Relaxed structures: Pnma CaZrO3(010) on Pca21 Bi2MoO6(110)

3 cells of CaZrO3(010) on 1 of Bi2MoO6(110), with [001] along [001]; the film is strained by −1.2% and −1.8% in the plane and +1.1% along its normal. The learned potential PET-MAD placed the film on the substrate, for up to three pairs of terminations. DFT then relaxed up to 6 Å on each side of the interface, with the rest of the substrate held and the rest of the film rigid, and the same atoms of each slab alone.

The interface (32 Bi, 30 Ca, 16 Mo, 186 O and 30 Zr atoms), relaxed in r2SCAN+rVV10:
294
Lattice="5.4732 0 0 0 17.0845 0 0 0 56" pbc="T T F"
O 0.697 9.064 7.562
O 3.95 1.252 7.903
O 3.897 10.589 8.07
Bi 2.597 7.65 8.153
Bi 2.861 15.904 8.222
O 0.594 2.971 8.372
O 0.784 16.944 8.609
O 1.363 6.086 8.798
Mo 5.331 9.983 8.827
Mo 5.38 1.454 8.871
O 4.263 14.313 8.86
O 3.959 6.139 9.02
O 1.613 14.321 8.951
Bi 2.696 4.416 9.533
O 0.618 11.402 9.622
Bi 2.899 12.709 9.728
O 1.978 8.911 9.819
O 4.657 8.853 10.071
O 1.846 1.679 10.291
O 3.302 16.394 10.263
Bi 0.114 15.009 10.399
O 4.658 1.554 10.536
Bi 5.405 6.489 10.618
O 4.232 4.694 11.345
O 1.545 4.79 11.317
Mo 2.803 0.761 11.408
Mo 2.844 9.025 11.439
O 4.356 13.387 11.4
O 3.235 7.248 11.462
O 3.429 10.749 11.512
O 1.617 13.361 11.486
Bi 0.113 11.794 12.249
Bi 5.464 3.138 12.423
O 1.579 17.007 12.369
O 3.255 2.133 12.527
O 1.462 9.11 12.528
O 4.285 16.804 12.888
Bi 2.745 5.552 13.047
O 0.512 6.678 13.134
O 4.203 8.818 13.16
Bi 2.813 14.094 13.246
O 0.602 14.977 13.763
O 1.545 3.982 14.006
O 4.35 12.475 14.001
O 4.282 3.95 14.102
Mo 0.102 8.211 14.095
O 1.613 12.45 14.076
Mo 0.102 16.736 14.089
O 0.512 1.454 14.256
Bi 2.755 2.344 14.83
O 0.602 9.807 14.904
O 2.032 7.604 15.033
Bi 2.813 10.823 15.029
O 2.032 16.649 15.203
O 4.769 7.452 15.485
Bi 0.076 13.278 15.659
O 4.769 16.496 15.655
O 3.339 14.294 15.784
Bi 0.018 4.673 15.858
O 3.249 5.562 16.431
O 1.545 3.067 16.586
Mo 2.839 7.365 16.598
O 4.35 11.651 16.612
Mo 2.839 15.89 16.592
O 4.282 3.034 16.682
O 1.613 11.626 16.686
O 3.339 9.124 16.924
Bi 0.076 10.007 17.442
O 1.467 15.283 17.528
O 3.249 0.339 17.554
Bi 0.018 1.394 17.638
O 1.467 7.279 17.709
Bi 2.755 3.869 18.235
O 4.203 15.068 18.164
O 0.512 4.924 18.319
O 4.203 7.063 18.345
Bi 2.813 12.34 18.432
O 0.602 13.223 18.949
O 1.545 2.228 19.192
O 4.35 10.721 19.187
O 4.282 2.196 19.287
Mo 0.102 6.457 19.281
O 1.613 10.696 19.261
Mo 0.102 14.982 19.275
O 0.512 16.785 19.442
Bi 2.755 0.59 20.015
O 0.602 8.053 20.09
O 2.032 5.85 20.218
Bi 2.813 9.069 20.215
O 2.032 14.895 20.388
O 4.769 5.697 20.671
Bi 0.076 11.524 20.844
O 4.769 14.742 20.841
Bi 0.018 2.919 21.043
O 3.339 12.54 20.969
O 3.249 3.808 21.617
O 1.545 1.313 21.771
Mo 2.839 5.611 21.784
O 4.35 9.897 21.797
Mo 2.839 14.135 21.778
O 4.282 1.28 21.867
O 1.613 9.872 21.872
O 3.339 7.37 22.11
Bi 0.068 8.254 22.626
O 1.469 13.552 22.718
O 3.287 15.661 22.74
O 1.462 5.507 22.858
Bi 5.43 16.738 22.866
O 4.198 13.248 23.276
Bi 2.733 2.113 23.432
O 0.537 3.116 23.448
O 4.194 5.329 23.581
Bi 2.83 10.578 23.589
O 0.7 11.545 24.204
O 1.632 8.993 24.449
O 4.41 8.998 24.406
Mo 0.046 13.236 24.437
O 4.232 0.481 24.538
Mo 5.449 4.492 24.49
O 1.484 0.527 24.557
O 0.443 15.012 24.608
Bi 2.777 15.934 25.335
O 0.827 5.799 25.377
Bi 2.884 7.403 25.45
O 4.521 3.601 25.697
O 1.849 3.208 25.824
O 1.877 13.24 25.898
O 4.612 13.058 25.956
Bi 0.175 9.69 26.126
O 3.371 10.821 26.238
Bi 0.1 0.96 26.33
O 1.498 8.062 26.947
O 4.344 16.303 26.886
O 3.39 5.556 27.01
O 4.296 8.165 27.02
Mo 2.81 12.296 27.061
O 1.529 16.546 27.117
Mo 2.74 3.885 27.197
Bi 0.094 6.538 27.637
Bi 0.165 14.829 27.695
O 3.627 2.631 28.106
O 1.632 11.537 28.14
O 3.575 13.478 28.244
O 1.48 4.329 28.351
O 5.185 15.612 29.605
O 0.13 7.115 29.732
O 0.268 1.472 29.9
O 4.953 10.014 29.865
O 0.277 12.949 30.135
O 4.862 4.403 30.158
Zr 4.093 2.517 30.287
Zr 3.978 8.271 30.341
Zr 1.103 11.082 30.274
Zr 1.192 5.212 30.427
Zr 3.972 13.821 30.394
Zr 1.236 16.838 30.373
O 2.744 6.64 30.707
O 2.867 0.916 30.807
O 2.35 9.477 30.755
O 2.465 15.218 30.767
O 2.363 3.715 30.947
O 2.832 12.291 30.887
Ca 3.875 5.088 32.223
Ca 1.353 7.95 32.232
Ca 1.305 13.638 32.219
Ca 1.363 2.214 32.321
O 4.582 2.7 32.332
O 0.639 5.657 32.339
O 4.542 8.41 32.25
Ca 3.829 10.77 32.268
O 0.622 11.255 32.31
O 4.556 14.225 32.335
Ca 3.832 16.499 32.319
O 0.634 16.947 32.269
O 2.303 9.345 33.84
O 2.872 0.812 33.868
O 2.279 3.649 33.898
O 2.917 6.5 33.852
O 2.913 12.186 33.874
O 2.272 15.039 33.862
Zr 3.973 2.546 34.325
Zr 1.238 5.387 34.345
Zr 1.221 11.078 34.316
Zr 3.955 13.917 34.334
Zr 3.959 8.218 34.35
Zr 1.224 16.755 34.364
O 0.152 1.377 34.813
O 5.038 4.246 34.821
O 0.161 7.097 34.824
O 5.034 9.924 34.804
O 0.159 12.786 34.81
O 5.017 15.64 34.822
O 3.384 2.292 36.347
Ca 1.147 2.834 36.347
O 1.807 5.14 36.348
Ca 4.046 5.682 36.348
O 3.384 7.987 36.347
Ca 1.147 8.529 36.347
O 1.807 10.835 36.348
Ca 4.046 11.377 36.348
O 3.384 13.682 36.347
Ca 1.147 14.224 36.347
O 1.807 16.53 36.348
Ca 4.046 17.071 36.348
O 0.165 1.411 37.901
O 5.023 4.26 37.903
O 0.165 7.106 37.901
O 5.023 9.954 37.903
O 0.165 12.8 37.901
O 5.023 15.649 37.903
Zr 3.963 2.538 38.368
Zr 1.227 5.386 38.368
Zr 3.963 8.233 38.368
Zr 1.227 11.081 38.368
Zr 3.963 13.928 38.368
Zr 1.227 16.776 38.368
O 2.901 0.819 38.836
O 2.287 3.665 38.835
O 2.901 6.514 38.836
O 2.287 9.36 38.835
O 2.901 12.209 38.836
O 2.287 15.055 38.835
Ca 1.309 2.243 40.39
O 4.543 2.784 40.39
Ca 3.881 5.09 40.39
O 0.648 5.631 40.39
Ca 1.309 7.938 40.39
O 4.543 8.478 40.39
Ca 3.881 10.785 40.39
O 0.648 11.326 40.39
Ca 1.309 13.632 40.39
O 4.543 14.173 40.39
Ca 3.881 16.48 40.39
O 0.648 17.021 40.39
O 2.903 0.819 41.943
O 2.29 3.667 41.942
O 2.903 6.513 41.943
O 2.29 9.362 41.942
O 2.903 12.208 41.943
O 2.29 15.057 41.942
Zr 3.964 2.538 42.411
Zr 1.227 5.386 42.411
Zr 3.964 8.232 42.411
Zr 1.227 11.081 42.411
Zr 3.964 13.927 42.411
Zr 1.227 16.775 42.411
O 0.167 1.411 42.879
O 5.025 4.258 42.88
O 0.167 7.106 42.879
O 5.025 9.953 42.88
O 0.167 12.801 42.879
O 5.025 15.648 42.88
Ca 4.031 0 44.418
O 3.388 2.3 44.413
Ca 1.161 2.846 44.418
O 1.803 5.147 44.414
Ca 4.031 5.695 44.418
O 3.388 7.995 44.413
Ca 1.161 8.541 44.418
O 1.803 10.842 44.414
Ca 4.031 11.39 44.418
O 3.388 13.69 44.413
Ca 1.161 14.236 44.418
O 1.803 16.537 44.414
O 0.23 1.496 46.055
O 4.96 4.343 46.056
O 0.23 7.19 46.055
O 4.96 10.038 46.056
O 0.23 12.885 46.055
O 4.96 15.733 46.056
Zr 3.941 2.534 46.469
Zr 1.249 5.382 46.468
Zr 3.941 8.229 46.469
Zr 1.249 11.076 46.468
Zr 3.941 13.924 46.469
Zr 1.249 16.771 46.468
O 2.968 0.769 46.881
O 2.218 3.614 46.878
O 2.968 6.464 46.881
O 2.218 9.309 46.878
O 2.968 12.159 46.881
O 2.218 15.004 46.878
Ca 1.101 2.202 48.284
Ca 4.09 5.051 48.283
Ca 1.101 7.897 48.284
Ca 4.09 10.746 48.283
Ca 1.101 13.592 48.284
Ca 4.09 16.441 48.283
O 4.454 2.819 48.437
O 0.736 5.667 48.436
O 4.454 8.514 48.437
O 0.736 11.361 48.436
O 4.454 14.208 48.437
O 0.736 17.056 48.436

The strained slab of Pnma CaZrO3(010) alone (30 Ca, 90 O and 30 Zr atoms), relaxed in r2SCAN+rVV10:
150
Lattice="5.4732 0 0 0 17.0845 0 0 0 32" pbc="T T F"
O 0.232 1.442 6.732
O 4.986 4.289 6.73
O 0.232 7.137 6.732
O 4.986 9.984 6.73
O 0.232 12.831 6.732
O 4.986 15.679 6.73
Zr 4.106 2.503 7.208
Zr 1.11 5.35 7.208
Zr 4.106 8.197 7.208
Zr 1.11 11.045 7.208
Zr 4.106 13.892 7.208
Zr 1.11 16.739 7.208
O 2.82 0.933 7.584
O 2.397 3.781 7.584
O 2.82 6.628 7.584
O 2.397 9.475 7.584
O 2.82 12.323 7.584
O 2.397 15.17 7.584
Ca 1.399 2.245 9.022
Ca 3.817 5.092 9.023
Ca 1.399 7.94 9.022
Ca 3.817 10.787 9.023
Ca 1.399 13.634 9.022
Ca 3.817 16.482 9.023
O 4.598 2.741 9.135
O 0.619 5.588 9.135
O 4.598 8.436 9.135
O 0.619 11.283 9.135
O 4.598 14.131 9.135
O 0.619 16.978 9.135
O 2.904 0.808 10.66
O 2.313 3.655 10.66
O 2.904 6.503 10.66
O 2.313 9.35 10.66
O 2.904 12.198 10.66
O 2.313 15.045 10.66
Zr 3.977 2.527 11.163
Zr 1.24 5.375 11.163
Zr 3.977 8.222 11.163
Zr 1.24 11.07 11.163
Zr 3.977 13.917 11.163
Zr 1.24 16.765 11.163
O 0.156 1.368 11.656
O 5.061 4.215 11.656
O 0.156 7.063 11.656
O 5.061 9.91 11.656
O 0.156 12.758 11.656
O 5.061 15.605 11.656
O 3.396 2.281 13.165
Ca 1.159 2.823 13.165
O 1.819 5.129 13.165
Ca 4.058 5.671 13.165
O 3.396 7.976 13.165
Ca 1.159 8.518 13.165
O 1.819 10.824 13.165
Ca 4.058 11.366 13.165
O 3.396 13.671 13.165
Ca 1.159 14.213 13.165
O 1.819 16.519 13.165
Ca 4.058 17.061 13.165
O 0.177 1.4 14.718
O 5.035 4.249 14.72
O 0.177 7.095 14.718
O 5.035 9.943 14.72
O 0.177 12.789 14.718
O 5.035 15.638 14.72
Zr 3.975 2.527 15.186
Zr 1.239 5.375 15.186
Zr 3.975 8.222 15.186
Zr 1.239 11.07 15.186
Zr 3.975 13.917 15.186
Zr 1.239 16.765 15.186
O 2.914 0.808 15.654
O 2.299 3.654 15.652
O 2.914 6.503 15.654
O 2.299 9.349 15.652
O 2.914 12.198 15.654
O 2.299 15.044 15.652
Ca 1.321 2.232 17.207
O 4.555 2.773 17.207
Ca 3.893 5.079 17.207
O 0.66 5.62 17.207
Ca 1.321 7.927 17.207
O 4.555 8.467 17.207
Ca 3.893 10.774 17.207
O 0.66 11.315 17.207
Ca 1.321 13.621 17.207
O 4.555 14.162 17.207
Ca 3.893 16.469 17.207
O 0.66 17.01 17.207
O 2.915 0.808 18.761
O 2.302 3.656 18.76
O 2.915 6.503 18.761
O 2.302 9.351 18.76
O 2.915 12.197 18.761
O 2.302 15.046 18.76
Zr 3.976 2.527 19.228
Zr 1.24 5.375 19.228
Zr 3.976 8.222 19.228
Zr 1.24 11.07 19.228
Zr 3.976 13.916 19.228
Zr 1.24 16.765 19.228
O 0.179 1.4 19.697
O 5.037 4.247 19.698
O 0.179 7.095 19.697
O 5.037 9.942 19.698
O 0.179 12.79 19.697
O 5.037 15.637 19.698
O 3.4 2.289 21.23
Ca 1.173 2.835 21.235
O 1.815 5.136 21.231
Ca 4.043 5.684 21.235
O 3.4 7.984 21.23
Ca 1.173 8.53 21.235
O 1.815 10.831 21.231
Ca 4.043 11.379 21.235
O 3.4 13.679 21.23
Ca 1.173 14.225 21.235
O 1.815 16.526 21.231
Ca 4.043 17.074 21.235
O 0.242 1.485 22.873
O 4.972 4.332 22.873
O 0.242 7.179 22.873
O 4.972 10.027 22.873
O 0.242 12.874 22.873
O 4.972 15.722 22.873
Zr 3.953 2.523 23.286
Zr 1.261 5.371 23.285
Zr 3.953 8.218 23.286
Zr 1.261 11.066 23.285
Zr 3.953 13.913 23.286
Zr 1.261 16.76 23.285
O 2.98 0.758 23.699
O 2.23 3.603 23.696
O 2.98 6.453 23.699
O 2.23 9.298 23.696
O 2.98 12.148 23.699
O 2.23 14.993 23.696
Ca 1.114 2.191 25.101
Ca 4.102 5.04 25.1
Ca 1.114 7.886 25.101
Ca 4.102 10.735 25.1
Ca 1.114 13.581 25.101
Ca 4.102 16.43 25.1
O 4.466 2.808 25.254
O 0.748 5.656 25.254
O 4.466 8.503 25.254
O 0.748 11.351 25.254
O 4.466 14.197 25.254
O 0.748 17.045 25.254

The interface (32 Bi, 30 Ca, 16 Mo, 186 O and 30 Zr atoms), relaxed in r2SCAN+rVV10:
294
Lattice="5.4732 0 0 0 17.0845 0 0 0 56" pbc="T T F"
O 1.805 2.873 7.515
O 1.333 10.657 7.787
O 4.07 1.402 8.024
Bi 0.335 16.858 8.123
Bi 0.067 8.243 8.319
O 3.534 12.231 8.434
Mo 2.729 2.27 8.813
O 3.454 9.214 8.845
Mo 2.614 10.861 8.938
O 1.478 6.676 8.979
O 1.589 15.297 9.027
O 4.325 6.662 9.081
O 4.453 15.603 9.088
O 1.447 1.08 9.553
O 3.134 3.727 9.756
Bi 0.144 13.782 9.757
Bi 0.145 5.052 9.861
O 0.622 8.838 10.297
O 1.664 11.3 10.438
Bi 2.816 7.371 10.498
O 4.088 1.37 10.642
O 4.311 10.909 10.699
Bi 2.829 15.921 10.743
O 0.656 3.071 11.475
O 1.565 5.706 11.488
O 1.555 14.162 11.512
O 4.313 14.228 11.466
O 0.536 16.68 11.46
Mo 0.053 1.351 11.641
O 4.324 5.653 11.583
Mo 0.134 10.173 11.585
Bi 2.773 4.098 12.328
Bi 2.791 12.569 12.547
O 2.004 9.34 12.57
O 0.561 11.595 12.645
O 2.045 1.321 12.732
O 4.746 9.188 12.796
Bi 0.076 15.032 13.18
O 4.786 1.287 13.25
O 3.339 16.048 13.305
Bi 0.018 6.427 13.379
O 3.249 7.316 13.953
Mo 2.839 0.559 14.114
O 1.545 4.821 14.107
Mo 2.839 9.119 14.12
O 4.35 13.405 14.133
O 4.282 4.788 14.203
O 1.613 13.38 14.208
O 3.339 10.878 14.446
Bi 0.076 11.761 14.963
O 1.467 17.037 15.049
O 3.249 2.093 15.075
Bi 0.018 3.148 15.159
O 1.467 9.033 15.231
O 4.203 16.822 15.685
Bi 2.755 5.623 15.757
O 0.512 6.678 15.841
O 4.203 8.818 15.867
Bi 2.813 14.094 15.953
O 0.602 14.977 16.47
O 1.545 3.982 16.713
O 4.35 12.475 16.708
O 4.282 3.95 16.809
Mo 0.102 8.211 16.802
O 1.613 12.45 16.783
Mo 0.102 16.736 16.797
O 0.512 1.454 16.963
Bi 2.755 2.344 17.537
O 0.602 9.807 17.611
O 2.032 7.604 17.74
Bi 2.813 10.823 17.736
O 2.032 16.649 17.91
O 4.769 7.452 18.192
Bi 0.076 13.278 18.366
O 4.769 16.496 18.362
O 3.339 14.294 18.491
Bi 0.018 4.673 18.565
O 3.249 5.562 19.138
O 1.545 3.067 19.293
Mo 2.839 7.365 19.305
O 4.35 11.651 19.319
Mo 2.839 15.89 19.299
O 4.282 3.034 19.389
O 1.613 11.626 19.393
O 3.339 9.124 19.631
Bi 0.076 10.007 20.149
O 1.467 15.283 20.235
O 3.249 0.339 20.261
Bi 0.018 1.394 20.345
O 1.467 7.279 20.417
Bi 2.755 3.869 20.942
O 4.203 15.068 20.871
O 0.512 4.924 21.026
O 4.203 7.063 21.052
Bi 2.813 12.34 21.139
O 0.602 13.223 21.656
O 1.545 2.228 21.899
O 4.35 10.721 21.894
O 4.282 2.196 21.995
Mo 0.102 6.457 21.988
O 1.613 10.696 21.968
Mo 0.102 14.982 21.982
O 0.512 16.785 22.149
Bi 2.756 0.601 22.736
O 0.637 8.046 22.799
O 1.994 5.78 22.927
Bi 2.747 9.101 22.97
O 1.956 14.864 23.271
O 4.75 5.722 23.365
Bi 0.034 11.589 23.538
O 3.326 12.495 23.538
O 4.751 14.691 23.51
Bi 0.042 2.927 23.712
O 3.321 3.851 24.381
O 1.618 1.35 24.511
Mo 2.827 5.618 24.482
Mo 2.868 13.994 24.513
O 4.339 1.321 24.566
O 1.56 9.936 24.633
O 4.295 10.009 24.697
O 3.248 7.401 24.77
Bi 0.034 8.319 25.427
O 3.445 15.4 25.52
O 1.663 13.249 25.567
Bi 0.111 16.823 25.579
O 1.527 5.561 25.682
O 4.488 12.811 25.853
Bi 2.882 2.033 26.227
O 4.323 5.505 26.17
O 0.631 3.198 26.271
Bi 2.83 10.466 26.422
O 1.52 8.813 27.034
O 4.245 0.438 27.093
O 1.547 0.508 27.147
Mo 5.45 4.586 27.163
O 4.204 8.912 27.23
O 0.612 15.029 27.211
Mo 5.441 13.359 27.26
Bi 2.798 7.259 27.7
Bi 2.833 15.986 27.745
O 0.905 12.074 28.075
O 4.414 3.704 28.279
O 0.84 5.729 28.277
O 4.182 13.685 28.439
O 2.428 7.908 29.676
O 2.974 10.847 29.92
O 2.864 16.525 29.875
O 2.18 2.323 29.96
O 3.009 5.239 30.191
O 2.102 13.793 30.217
Zr 1.343 11.909 30.329
Zr 1.214 0.574 30.422
Zr 3.816 3.365 30.376
Zr 3.967 9.137 30.413
Zr 1.237 6.106 30.457
Zr 3.908 14.601 30.505
O 5.197 7.518 30.806
O 0.113 10.31 30.845
O 5.466 16.016 30.784
O 5.058 1.769 30.864
O 0.083 4.59 30.961
O 5.082 13.096 31.005
Ca 4.058 0.237 32.306
O 1.782 0.713 32.333
Ca 1.073 3.066 32.349
Ca 4.036 5.945 32.274
O 3.369 9.246 32.315
Ca 1.118 14.465 32.29
O 3.332 3.569 32.396
O 1.808 6.521 32.393
Ca 1.089 8.802 32.358
Ca 4.089 11.594 32.38
O 1.829 12.07 32.377
O 3.356 15.022 32.413
O 5.015 1.64 33.917
O 0.161 4.486 33.945
O 4.997 7.336 33.921
O 0.127 10.19 33.923
O 0.165 15.877 33.921
O 5.008 13.029 33.958
Zr 1.204 0.516 34.416
Zr 3.941 3.378 34.389
Zr 1.207 6.216 34.398
Zr 3.951 9.05 34.423
Zr 1.225 11.923 34.384
Zr 3.961 14.766 34.416
O 2.28 2.222 34.873
O 2.877 5.084 34.887
O 2.27 7.939 34.882
O 2.881 10.759 34.869
O 2.289 13.619 34.886
O 2.882 16.474 34.888
O 0.635 0.283 36.412
Ca 3.87 0.825 36.412
O 4.531 3.131 36.412
Ca 1.296 3.672 36.412
O 0.635 5.978 36.412
Ca 3.87 6.519 36.412
O 4.531 8.826 36.412
Ca 1.296 9.367 36.412
O 0.635 11.673 36.412
Ca 3.87 12.214 36.412
O 4.531 14.521 36.412
Ca 1.296 15.062 36.412
O 2.273 2.25 37.967
O 2.889 5.096 37.965
O 2.273 7.945 37.967
O 2.889 10.791 37.965
O 2.273 13.64 37.967
O 2.889 16.486 37.965
Zr 1.214 0.529 38.433
Zr 3.951 3.377 38.433
Zr 1.214 6.224 38.433
Zr 3.951 9.072 38.433
Zr 1.214 11.919 38.433
Zr 3.951 14.767 38.433
O 5.011 1.656 38.9
O 0.152 4.505 38.901
O 5.011 7.351 38.9
O 0.152 10.199 38.901
O 5.011 13.046 38.9
O 0.152 15.894 38.901
Ca 4.032 0.233 40.454
O 1.793 0.774 40.454
Ca 1.131 3.081 40.454
O 3.372 3.622 40.455
Ca 4.032 5.928 40.454
O 1.793 6.469 40.454
Ca 1.131 8.775 40.454
O 3.372 9.317 40.455
Ca 4.032 11.623 40.454
O 1.793 12.164 40.454
Ca 1.131 14.47 40.454
O 3.372 15.012 40.455
O 5.014 1.657 42.007
O 0.154 4.504 42.008
O 5.014 7.352 42.007
O 0.154 10.199 42.008
O 5.014 13.047 42.007
O 0.154 15.894 42.008
Zr 1.215 0.528 42.475
Zr 3.951 3.377 42.475
Zr 1.215 6.223 42.475
Zr 3.951 9.071 42.475
Zr 1.215 11.918 42.475
Zr 3.951 14.766 42.475
O 2.276 2.249 42.945
O 2.891 5.097 42.944
O 2.276 7.944 42.945
O 2.891 10.791 42.944
O 2.276 13.639 42.945
O 2.891 16.486 42.944
O 0.639 0.291 44.478
Ca 3.885 0.837 44.482
O 4.527 3.138 44.478
Ca 1.282 3.686 44.482
O 0.639 5.985 44.478
Ca 3.885 6.532 44.482
O 4.527 8.833 44.478
Ca 1.282 9.38 44.482
O 0.639 11.68 44.478
Ca 3.885 12.226 44.482
O 4.527 14.528 44.478
Ca 1.282 15.075 44.482
O 2.21 2.334 46.121
O 2.953 5.181 46.12
O 2.21 8.028 46.121
O 2.953 10.876 46.12
O 2.21 13.723 46.121
O 2.953 16.571 46.12
Zr 1.192 0.525 46.533
Zr 3.973 3.372 46.532
Zr 1.192 6.22 46.533
Zr 3.973 9.067 46.532
Zr 1.192 11.915 46.533
Zr 3.973 14.762 46.532
O 4.942 1.605 46.943
O 0.218 4.455 46.946
O 4.942 7.299 46.943
O 0.218 10.15 46.946
O 4.942 12.994 46.943
O 0.218 15.845 46.946
Ca 3.825 0.193 48.348
Ca 1.34 3.042 48.347
Ca 3.825 5.888 48.348
Ca 1.34 8.737 48.347
Ca 3.825 11.583 48.348
Ca 1.34 14.432 48.347
O 1.705 0.809 48.501
O 3.459 3.657 48.501
O 1.705 6.504 48.501
O 3.459 9.352 48.501
O 1.705 12.199 48.501
O 3.459 15.047 48.501
